Relaxed structures: In0.3125Ga0.6875As0.125Sb0.875/In0.5Al0.5As0.4375Sb0.5625 on GaSb(001)

Each layer is strained to the substrate's lattice, and an alloy is one quasirandom cell.

A superlattice of the two layers (Al12As14Ga15In21Sb34), relaxed in r2SCAN:
96
Lattice="8.6394 0 0 0 8.6394 0 0 0 37.24" pbc="T T T"
Ga 4.341 4.423 0.717
Ga 8.61 4.355 0.69
Ga 4.359 8.52 0.709
In 8.59 8.607 0.79
Sb 2.144 4.376 2.169
Sb 6.486 4.423 2.298
Sb 2.274 8.575 2.292
Sb 6.352 8.503 2.424
In 2.162 2.197 3.868
In 6.472 2.172 3.944
In 2.236 6.427 4.038
Ga 6.398 6.436 4.056
As 4.398 6.384 5.547
Sb 4.288 2.253 5.614
Sb 8.566 6.487 5.62
Sb 0.028 2.126 5.654
Ga 4.329 4.431 7.049
Ga 8.63 4.317 7.119
In 4.247 8.536 7.115
Ga 0.079 8.618 7.211
Sb 6.452 4.332 8.613
Sb 2.182 4.353 8.589
As 2.086 8.619 8.68
Sb 6.551 8.633 8.71
Ga 2.159 2.096 10.069
Ga 2.14 6.556 10.077
Ga 6.461 2.19 10.162
Ga 6.47 6.455 10.171
Sb 0.001 2.249 11.649
Sb 0.011 6.41 11.615
Sb 4.283 6.508 11.64
Sb 4.301 2.137 11.667
Ga 4.304 4.336 13.151
Ga 8.638 4.366 13.244
Ga 4.314 8.629 13.217
In 8.614 8.618 13.272
Sb 2.192 4.347 14.708
Sb 6.426 4.429 14.746
Sb 2.261 8.625 14.83
Sb 6.348 8.53 14.868
In 6.436 2.186 16.396
In 2.199 2.209 16.462
In 2.305 6.442 16.539
Ga 6.331 6.458 16.494
Sb 8.537 6.41 17.967
Sb 8.611 2.236 18.105
As 4.427 6.485 18.126
Sb 4.346 2.163 18.2
Al 4.421 4.445 19.55
Al 8.519 4.372 19.628
Al 4.35 8.527 19.596
In 0.002 8.592 19.695
Sb 2.175 4.311 21.017
As 6.444 4.372 20.965
As 6.348 8.588 21.043
As 2.316 8.634 21.059
Al 2.22 2.044 22.446
In 6.43 2.18 22.455
In 6.382 6.456 22.6
In 2.264 6.555 22.706
Sb 0.094 2.107 24.031
Sb 4.228 2.232 24.14
As 4.358 6.427 24.29
Sb 8.606 6.529 24.26
Al 4.303 4.401 25.665
In 0.06 4.252 25.82
In 4.372 8.605 25.781
In 8.557 0.079 25.954
Sb 6.348 4.217 27.319
As 6.401 0.101 27.445
Sb 2.337 4.331 27.435
Sb 2.21 8.633 27.546
Al 6.318 2.072 28.898
In 6.367 6.545 28.905
Al 2.329 2.188 29.01
Al 2.319 6.453 29.035
Sb 8.608 2.233 30.305
As 4.359 2.123 30.438
Sb 0.075 6.404 30.427
As 4.267 6.511 30.542
Al 4.394 4.288 31.74
Al 4.303 0.032 31.876
In 0.045 0.032 32.019
Al 8.529 4.289 31.957
As 6.39 4.322 33.189
Sb 2.22 4.205 33.293
As 6.339 8.629 33.272
As 2.327 0.093 33.414
In 6.414 2.175 34.74
In 6.318 6.456 34.774
Al 2.239 2.075 34.884
In 2.319 6.521 34.879
Sb 8.605 6.424 36.345
Sb 0.04 2.213 36.376
Sb 4.298 2.15 36.542
As 4.355 6.472 36.541
